Relaxed point defects in KH3PO4F (P21/c)

Each is one defect in a periodic cell, named by the atoms that it adds and removes. Nearby atoms may have rearranged, and its site needn't be the most stable one. Unless it was free, the lattice is the bulk crystal's, which may come from another functional.

One O vacancy (F12H36K12O47P12), relaxed in r2SCAN:
119
Lattice="-9.1965 0 6.2721 -18.4986 0 -0.0641 0 -12.1167 0" pbc="T T T"
O -18.146 -2.063 0.433
O -11.972 -2.065 0.454
O -5.792 -2.049 0.481
P -16.675 -1.745 0.586
P -10.502 -1.75 0.612
P -4.322 -1.723 0.629
O -15.008 -10.708 0.719
O -8.839 -10.689 0.751
O -2.651 -10.673 0.773
K -13.607 -4.538 0.757
K -1.273 -4.487 0.759
K -7.363 -4.398 0.822
H -15.865 -11.923 1.196
H -9.691 -11.925 1.218
H -3.516 -11.897 1.237
F -19.004 -7.001 1.189
F -12.838 -7.053 1.263
F -6.635 -6.928 1.316
O -15.946 -2.936 1.322
H -19 -1.414 1.294
H -12.834 -1.42 1.311
H -6.655 -1.406 1.336
H -9.692 -9.66 1.412
H -15.886 -9.642 1.372
H -3.525 -9.628 1.414
O -9.782 -2.944 1.354
O -3.593 -2.906 1.379
O -16.527 -0.49 1.527
O -9.778 -6.559 1.623
O -10.35 -0.494 1.55
O -4.184 -0.461 1.561
O -15.932 -6.554 1.67
O -3.586 -6.529 1.685
O -16.531 -8.996 1.811
H -19.62 -7.472 1.842
H -16.59 -3.585 1.77
H -10.429 -3.595 1.801
H -4.229 -3.554 1.841
O -10.338 -9.009 1.867
O -4.169 -8.977 1.862
H -13.491 -7.522 1.905
H -7.279 -7.427 1.925
F -19.624 -0.942 1.942
H -16.598 -5.885 1.999
H -10.443 -5.882 1.951
H -4.244 -5.847 2.018
F -7.295 -0.952 1.981
F -13.464 -0.948 1.953
K -18.845 -10.526 2.434
O -17.478 -4.607 2.424
O -11.299 -4.636 2.447
K -12.716 -10.536 2.47
K -6.525 -10.537 2.462
O -5.081 -4.601 2.51
P -21.944 -7.794 2.551
P -15.811 -7.827 2.602
P -9.619 -7.802 2.585
O -14.336 -8.157 2.737
O -20.476 -8.115 2.713
O -8.146 -8.109 2.737
O -19.681 -4.095 3.595
O -13.495 -4.065 3.603
O -7.291 -4.053 3.644
P -18.198 -4.378 3.733
P -12.025 -4.387 3.753
P -5.823 -4.377 3.812
O -22.679 -7.559 3.856
O -16.538 -7.595 3.896
O -10.344 -7.541 3.888
K -21.282 -1.634 3.861
K -15.116 -1.637 3.878
K -8.955 -1.632 3.905
H -23.534 -6.339 4.326
F -20.494 -11.246 4.358
F -14.334 -11.247 4.417
F -8.161 -11.235 4.401
H -11.213 -6.321 4.365
H -23.544 -8.619 4.501
H -11.217 -8.587 4.547
H -17.369 -8.547 4.521
H -18.021 -5.518 4.528
H -20.476 -4.76 4.51
H -14.358 -4.684 4.483
H -8.166 -4.702 4.487
O -23.603 -3.203 4.518
O -17.475 -3.216 4.516
O -11.296 -3.195 4.49
O -23.613 -11.72 4.747
O -24.183 -5.648 4.669
O -11.877 -5.641 4.696
O -17.446 -11.677 4.771
O -11.271 -11.685 4.798
O -24.186 -9.272 4.945
H -24.254 -2.543 4.948
H -11.935 -2.54 4.938
H -21.137 -10.792 5
H -8.795 -10.758 5.038
O -18.02 -9.227 4.992
O -11.856 -9.238 4.999
H -18.119 -2.548 4.962
H -14.974 -10.767 5.05
F -8.806 -5.174 5.115
F -14.985 -5.129 5.145
H -24.284 -0.281 5.072
H -18.106 -0.24 5.096
H -11.936 -0.248 5.124
F -21.015 -5.268 5.202
K -20.443 -7.856 5.618
K -26.528 -7.697 5.561
K -14.259 -7.681 5.598
O -25.146 -1.501 5.551
O -18.964 -1.509 5.581
O -12.793 -1.488 5.594
P -23.472 -10.467 5.691
P -17.306 -10.419 5.719
P -11.125 -10.426 5.737
O -22 -10.154 5.853
O -15.832 -10.118 5.891
O -9.654 -10.106 5.885
